Relaxed structures from a DFT study of B on Hf's site in HfO2 (P21/c)

They can include metastable forms, forms that only their symmetry keeps from distorting, and reference structures, such as a clean host or a free molecule. Many lattices were held, and may come from another functional. Learned potentials proposed many of the starting structures, and made any amorphous part.

A supercell with the defect (1 B, 31 Hf and 64 O atoms, charge -1), relaxed in r2SCAN:
96
Lattice="1.7293 0 -10.4475 9.3624 0 5.2101 -5.1136 -10.3633 0.0068" pbc="T T T"
O -1.338 -8.629 -9.622
Hf 0.409 -2.37 -9.356
Hf -2.463 -10.158 -8.906
O -0.862 -6.102 -8.618
O 4.324 -0.902 -8.647
O 0.961 -9.153 -8.067
O 1.46 -6.423 -7.85
O 1.069 -3.799 -7.942
O 1.531 -1.305 -7.722
O -1.759 -9.509 -7.011
O 3.34 -4.387 -6.978
Hf 5.072 -5.42 -6.772
Hf 0.025 -5.442 -6.745
Hf 5.146 -0.142 -6.741
Hf 2.202 -2.791 -6.317
Hf 7.297 -2.818 -6.322
O 3.967 -7.172 -6.116
B 3.355 -8.404 -6.03
O -1.23 -6.901 -6.034
O 3.936 -1.724 -6.049
O 0.615 -3.848 -5.353
O 5.753 -9.141 -5.337
O 5.735 -3.945 -5.346
O 0.474 -9.217 -5.195
O 6.163 -6.44 -5.105
O 0.997 -6.314 -5.066
O 6.267 -1.298 -5.129
O 1.112 -1.236 -5.117
O 3.048 -8.732 -4.703
O -2.213 -8.613 -4.394
O 2.938 -3.45 -4.42
O 8.063 -3.47 -4.436
Hf -0.399 -7.564 -4.188
Hf 4.654 -2.366 -4.166
Hf 4.725 -7.531 -4.065
Hf -0.461 -2.354 -4.139
Hf -3.344 -10.134 -3.706
Hf 1.711 -10.14 -3.75
Hf 1.726 -4.955 -3.731
Hf 6.885 -4.943 -3.684
O 3.47 -6.081 -3.459
O -1.648 -6.069 -3.404
O 3.485 -0.862 -3.424
O 8.582 -0.873 -3.443
O 0.195 -9.021 -2.682
O 5.314 -9.01 -2.731
O 0.18 -3.846 -2.729
O 5.29 -3.83 -2.723
O 0.691 -6.517 -2.506
O 5.782 -6.498 -2.48
O 0.695 -1.354 -2.501
O 5.811 -1.31 -2.524
O 2.574 -9.376 -1.96
O -2.616 -9.511 -1.785
O 2.5 -4.332 -1.808
O 7.633 -4.275 -1.818
Hf 9.324 -0.201 -1.563
Hf -0.891 -5.426 -1.534
Hf 4.216 -5.388 -1.518
Hf 4.231 -0.214 -1.528
Hf -3.772 -8.003 -1.068
Hf 1.322 -7.982 -1.104
Hf 6.451 -7.991 -1.074
Hf 1.337 -2.845 -1.07
Hf 6.44 -2.804 -1.095
O -2.079 -6.897 -0.777
O 3.052 -6.891 -0.805
O 3.057 -1.743 -0.816
O 8.117 -1.644 -0.791
O -0.227 -9.099 -0.131
O 4.853 -9.104 -0.127
O -0.252 -3.949 -0.11
O 4.876 -3.924 -0.114
O 0.266 -6.458 0.072
O 5.349 -6.434 0.117
O 0.262 -1.281 0.107
O 5.349 -1.234 0.11
O 2.093 -8.682 0.767
O 2.067 -3.472 0.819
O 7.182 -3.45 0.795
Hf -1.3 -7.558 1.141
Hf 3.789 -7.567 1.08
Hf 3.776 -2.379 1.094
Hf 0.843 -10.112 1.529
Hf 0.848 -5.02 1.538
Hf 6.023 -4.978 1.525
O 2.614 -6.061 1.801
O 7.707 -0.858 1.85
O 4.446 -9.044 2.494
O 4.409 -3.885 2.512
O 4.926 -6.53 2.732
O 4.95 -1.357 2.716
O 6.754 -4.314 3.404
O 1.684 -9.38 3.466
Hf 8.534 -0.271 3.688
O 7.298 -1.714 4.405

A supercell with the defect (1 B, 31 Hf and 64 O atoms, charge -1), relaxed in HSE06:
96
Lattice="1.7293 0 -10.4475 9.3624 0 5.2101 -5.1136 -10.3633 0.0068" pbc="T T T"
O -1.328 -8.646 -9.641
Hf 0.404 -2.369 -9.355
Hf -2.459 -10.158 -8.906
O -0.88 -6.121 -8.598
O 4.314 -0.916 -8.631
O 0.966 -9.158 -8.075
O 1.081 -3.795 -7.95
O 1.444 -6.41 -7.858
O 1.52 -1.301 -7.715
O -1.749 -9.492 -7.027
O 3.351 -4.374 -6.995
Hf 5.073 -5.418 -6.778
Hf 0.016 -5.442 -6.745
Hf 5.143 -0.138 -6.741
Hf 2.205 -2.791 -6.319
Hf 7.301 -2.818 -6.322
O 3.966 -7.171 -6.102
B 3.372 -8.409 -6.028
O -1.241 -6.888 -6.017
O 3.926 -1.708 -6.033
O 5.745 -3.942 -5.356
O 0.625 -3.843 -5.361
O 5.765 -9.142 -5.347
O 0.478 -9.22 -5.191
O 6.151 -6.438 -5.098
O 0.977 -6.305 -5.059
O 6.259 -1.302 -5.122
O 1.1 -1.235 -5.11
O 3.063 -8.748 -4.711
O 8.073 -3.488 -4.453
O -2.207 -8.627 -4.411
O 2.947 -3.465 -4.438
Hf -0.404 -7.565 -4.189
Hf 4.647 -2.365 -4.169
Hf 4.72 -7.529 -4.063
Hf -0.465 -2.354 -4.141
Hf -3.34 -10.134 -3.707
Hf 1.71 -10.144 -3.748
Hf 1.727 -4.954 -3.732
Hf 6.888 -4.942 -3.685
O -1.659 -6.084 -3.388
O 3.461 -6.092 -3.446
O 3.476 -0.876 -3.409
O 8.571 -0.888 -3.427
O 0.204 -9.023 -2.685
O 5.324 -9.01 -2.739
O 0.19 -3.848 -2.738
O 5.301 -3.831 -2.732
O 0.68 -6.517 -2.5
O 5.767 -6.497 -2.473
O 0.684 -1.354 -2.494
O 5.8 -1.307 -2.518
O 2.58 -9.366 -1.972
O -2.606 -9.495 -1.802
O 2.508 -4.317 -1.823
O 7.64 -4.261 -1.835
Hf 9.317 -0.2 -1.563
Hf -0.896 -5.427 -1.535
Hf 4.209 -5.389 -1.518
Hf 4.227 -0.214 -1.528
Hf -3.769 -8.006 -1.069
Hf 1.324 -7.983 -1.104
Hf 6.453 -7.991 -1.074
Hf 1.341 -2.846 -1.069
Hf 6.444 -2.805 -1.096
O -2.091 -6.881 -0.76
O 3.042 -6.879 -0.791
O 3.046 -1.727 -0.799
O 8.109 -1.633 -0.778
O -0.217 -9.1 -0.136
O 4.862 -9.101 -0.136
O -0.24 -3.951 -0.118
O 4.886 -3.922 -0.124
O 0.255 -6.463 0.075
O 5.337 -6.435 0.124
O 0.251 -1.284 0.114
O 5.338 -1.235 0.116
O 2.099 -8.695 0.754
O 2.077 -3.485 0.802
O 7.192 -3.465 0.776
Hf -1.307 -7.556 1.14
Hf 3.784 -7.568 1.079
Hf 3.77 -2.377 1.093
Hf 0.845 -10.114 1.526
Hf 0.85 -5.02 1.537
Hf 6.028 -4.978 1.523
O 2.606 -6.074 1.814
O 7.699 -0.87 1.863
O 4.457 -9.047 2.485
O 4.419 -3.889 2.503
O 4.915 -6.53 2.738
O 4.939 -1.356 2.723
O 6.762 -4.299 3.386
O 1.698 -9.372 3.457
Hf 8.532 -0.275 3.688
O 7.291 -1.704 4.42

A supercell with the defect (1 B, 31 Hf and 64 O atoms, charge -1), relaxed in PBEsol:
96
Lattice="1.7293 0 -10.4475 9.3624 0 5.2101 -5.1136 -10.3633 0.0068" pbc="T T T"
O -1.338 -8.627 -9.623
Hf 0.412 -2.364 -9.356
Hf -2.465 -10.154 -8.906
O -0.867 -6.105 -8.615
O 4.323 -0.901 -8.646
O 0.96 -9.152 -8.067
O 1.458 -6.421 -7.855
O 1.068 -3.798 -7.94
O 1.531 -1.307 -7.724
O -1.756 -9.51 -7.01
O 3.343 -4.386 -6.982
Hf 5.076 -5.422 -6.773
Hf 0.025 -5.443 -6.746
Hf 5.15 -0.146 -6.74
Hf 2.201 -2.795 -6.318
Hf 7.295 -2.823 -6.323
O 3.976 -7.168 -6.113
B 3.368 -8.409 -6.026
O -1.232 -6.899 -6.031
O 3.935 -1.722 -6.049
O 0.617 -3.849 -5.351
O 5.751 -9.141 -5.335
O 5.736 -3.945 -5.345
O 0.475 -9.216 -5.192
O 6.166 -6.437 -5.107
O 0.996 -6.312 -5.068
O 6.268 -1.297 -5.132
O 1.111 -1.235 -5.12
O 3.053 -8.733 -4.696
O -2.21 -8.612 -4.394
O 2.942 -3.451 -4.422
O 8.065 -3.469 -4.438
Hf -0.397 -7.559 -4.186
Hf 4.656 -2.36 -4.166
Hf 4.731 -7.526 -4.062
Hf -0.459 -2.35 -4.139
Hf -3.346 -10.129 -3.706
Hf 1.708 -10.138 -3.748
Hf 1.725 -4.95 -3.732
Hf 6.884 -4.937 -3.685
O 3.47 -6.08 -3.456
O -1.65 -6.069 -3.403
O 3.483 -0.862 -3.423
O 8.58 -0.872 -3.442
O 0.196 -9.021 -2.681
O 5.315 -9.009 -2.726
O 0.181 -3.846 -2.727
O 5.291 -3.829 -2.722
O 0.69 -6.519 -2.509
O 5.785 -6.498 -2.48
O 0.696 -1.356 -2.503
O 5.81 -1.311 -2.528
O 2.574 -9.38 -1.957
O -2.614 -9.512 -1.786
O 2.502 -4.333 -1.809
O 7.636 -4.275 -1.819
Hf 9.327 -0.206 -1.561
Hf -0.889 -5.431 -1.535
Hf 4.219 -5.393 -1.518
Hf 4.233 -0.219 -1.528
Hf 1.321 -7.987 -1.104
Hf 6.45 -7.995 -1.073
Hf 1.336 -2.85 -1.071
Hf 6.437 -2.809 -1.095
O -2.081 -6.899 -0.777
O 3.051 -6.893 -0.805
O 3.056 -1.744 -0.815
O 8.116 -1.647 -0.791
O -0.226 -9.1 -0.13
O 4.854 -9.105 -0.124
O -0.251 -3.95 -0.109
O 4.877 -3.925 -0.112
O 0.264 -6.458 0.069
O 5.348 -6.433 0.115
O 0.263 -1.279 0.106
O 5.349 -1.233 0.107
O 2.093 -8.68 0.768
O 2.069 -3.471 0.817
O 7.185 -3.45 0.793
Hf -1.299 -7.554 1.139
Hf 3.792 -7.562 1.081
Hf 3.778 -2.374 1.094
Hf 0.841 -10.109 1.528
Hf 0.845 -5.014 1.535
Hf 6.022 -4.973 1.524
O 2.612 -6.06 1.801
O 7.706 -0.859 1.849
O 4.447 -9.043 2.497
O 4.41 -3.885 2.514
O 4.925 -6.531 2.729
O 4.95 -1.358 2.714
O 6.756 -4.315 3.404
O 1.689 -9.385 3.461
Hf 8.537 -0.276 3.688
Hf 5.587 -8.008 4.141
O 7.298 -1.717 4.405

A supercell with the defect (1 B, 31 Hf and 64 O atoms, charge -1), relaxed in RPBE:
96
Lattice="1.7293 0 -10.4475 9.3624 0 5.2101 -5.1136 -10.3633 0.0068" pbc="T T T"
O -1.36 -8.593 -9.587
Hf 0.415 -2.37 -9.358
Hf -2.467 -10.155 -8.905
O -0.829 -6.066 -8.653
O 4.345 -0.869 -8.681
O 0.957 -9.137 -8.045
O 1.052 -3.804 -7.932
O 1.491 -6.452 -7.837
O 1.545 -1.315 -7.73
O -1.78 -9.544 -6.977
O 3.318 -4.416 -6.944
Hf 5.07 -5.419 -6.768
Hf 0.044 -5.449 -6.745
Hf 5.15 -0.142 -6.739
Hf 2.201 -2.792 -6.313
Hf 7.293 -2.82 -6.322
O 3.958 -7.166 -6.14
O -1.207 -6.928 -6.064
O 3.958 -1.757 -6.082
B 3.339 -8.397 -6.023
O 5.732 -9.139 -5.326
O 0.602 -3.861 -5.342
O 5.721 -3.949 -5.334
O 0.474 -9.21 -5.2
O 6.177 -6.438 -5.116
O 1.038 -6.336 -5.083
O 6.28 -1.29 -5.137
O 1.128 -1.236 -5.126
O 3.023 -8.695 -4.685
O -2.225 -8.582 -4.361
O 2.922 -3.423 -4.387
O 8.043 -3.437 -4.406
Hf -0.387 -7.561 -4.192
Hf 4.659 -2.366 -4.165
Hf 4.73 -7.528 -4.068
Hf -0.459 -2.353 -4.136
Hf 1.711 -10.137 -3.751
Hf -3.346 -10.133 -3.703
Hf 1.724 -4.96 -3.734
Hf 6.885 -4.941 -3.679
O 3.488 -6.057 -3.48
O 3.505 -0.833 -3.453
O 8.603 -0.841 -3.475
O -1.625 -6.038 -3.436
O 0.182 -9.018 -2.678
O 5.3 -9.005 -2.718
O 0.167 -3.842 -2.72
O 5.275 -3.827 -2.712
O 0.707 -6.522 -2.516
O 5.804 -6.5 -2.487
O 0.708 -1.355 -2.509
O 5.828 -1.315 -2.532
O 2.563 -9.395 -1.938
O -2.637 -9.545 -1.75
O 2.48 -4.363 -1.778
O 7.622 -4.303 -1.787
Hf 9.331 -0.203 -1.563
Hf -0.886 -5.426 -1.536
Hf 4.22 -5.389 -1.518
Hf 4.235 -0.217 -1.528
Hf 1.321 -7.984 -1.102
Hf 6.45 -7.991 -1.069
Hf 1.334 -2.845 -1.07
Hf 6.437 -2.808 -1.092
O -2.056 -6.931 -0.811
O 3.071 -6.918 -0.83
O 3.078 -1.777 -0.847
O 8.131 -1.665 -0.815
O -0.242 -9.101 -0.121
O 4.842 -9.111 -0.114
O -0.268 -3.951 -0.101
O 4.862 -3.929 -0.101
O 0.28 -6.452 0.068
O 5.364 -6.432 0.109
O 0.276 -1.273 0.098
O 5.364 -1.23 0.101
O 2.08 -8.66 0.792
O 7.163 -3.421 0.828
O 2.045 -3.444 0.852
Hf -1.292 -7.559 1.143
Hf 3.794 -7.566 1.082
Hf 3.78 -2.38 1.094
Hf 0.837 -10.108 1.533
Hf 0.845 -5.021 1.541
Hf 6.02 -4.978 1.528
O 2.632 -6.032 1.774
O 7.719 -0.834 1.827
O 4.432 -9.039 2.505
O 4.394 -3.879 2.524
O 4.939 -6.532 2.725
O 4.965 -1.358 2.708
O 6.735 -4.346 3.438
O 1.654 -9.399 3.488
Hf 8.533 -0.266 3.687
Hf 5.588 -8.001 4.144
O 7.313 -1.739 4.377
